Relaxed surfaces of Ni7Pt (Fm-3m)

Miller indices refer to the conventional cell with roughly a = 7.2 Å. A slab's termination, or an adsorbate's site, needn't be the most stable one. Unless it was free, the lattice is the bulk crystal's, which may come from another functional.

A (111) slab with N added as an adsorbate (NNi14Pt2, net moment 8.7 μB), relaxed in RPBE with the first 8 atoms held:
17
Lattice="5.1306 0 0 -2.5653 4.4433 0 0 0 20.5037" pbc="T T F"
Pt 0 2.962 5.832
Ni 1.283 0.74 5.921
Ni 3.848 0.74 5.921
Ni 2.565 2.962 5.921
Ni 0 0 7.955
Ni 2.565 0 7.955
Ni -1.283 2.222 7.955
Ni 1.283 2.222 7.955
Ni 0 1.48 10.011
Ni -1.284 3.704 10.011
Ni 1.284 3.704 10.011
Pt 2.566 1.481 10.093
Ni -0.001 2.962 12.006
Ni 1.291 0.745 12.219
Ni 3.839 0.745 12.22
Ni 2.565 2.952 12.22
N 0 0 13.141

A (111) slab with N added as an adsorbate (NNi14Pt2, net moment 8.9 μB), relaxed in RPBE with the first 8 atoms held:
17
Lattice="5.1306 0 0 -2.5653 4.4433 0 0 0 20.5037" pbc="T T F"
Pt 0 2.962 5.832
Ni 1.283 0.74 5.921
Ni 3.848 0.74 5.921
Ni 2.565 2.962 5.921
Ni 0 0 7.955
Ni 2.565 0 7.955
Ni -1.283 2.222 7.955
Ni 1.283 2.222 7.955
Ni 0 1.476 9.978
Ni -1.284 3.697 10.045
Ni 1.284 3.697 10.045
Pt 2.565 1.474 10.063
Ni 2.565 3.023 12.068
Ni 1.279 0.757 12.196
Ni 3.851 0.757 12.196
Ni 0 3.003 12.165
N 0 1.528 13.126

A (111) slab with N added as an adsorbate (NNi14Pt2, net moment 9.1 μB), relaxed in RPBE with the first 8 atoms held:
17
Lattice="5.1306 0 0 -2.5653 4.4433 0 0 0 20.5037" pbc="T T F"
Pt 0 2.962 5.832
Ni 1.283 0.74 5.921
Ni 3.848 0.74 5.921
Ni 2.565 2.962 5.921
Ni 0 0 7.955
Ni 2.565 0 7.955
Ni -1.283 2.222 7.955
Ni 1.283 2.222 7.955
Pt 2.565 1.481 10.008
Ni 0 1.475 10.057
Ni -1.288 3.706 10.057
Ni 1.288 3.706 10.057
Ni 0 2.962 12.03
Ni 1.268 0.732 12.219
Ni 3.862 0.732 12.219
Ni 2.565 2.979 12.219
N 2.565 1.481 13.164
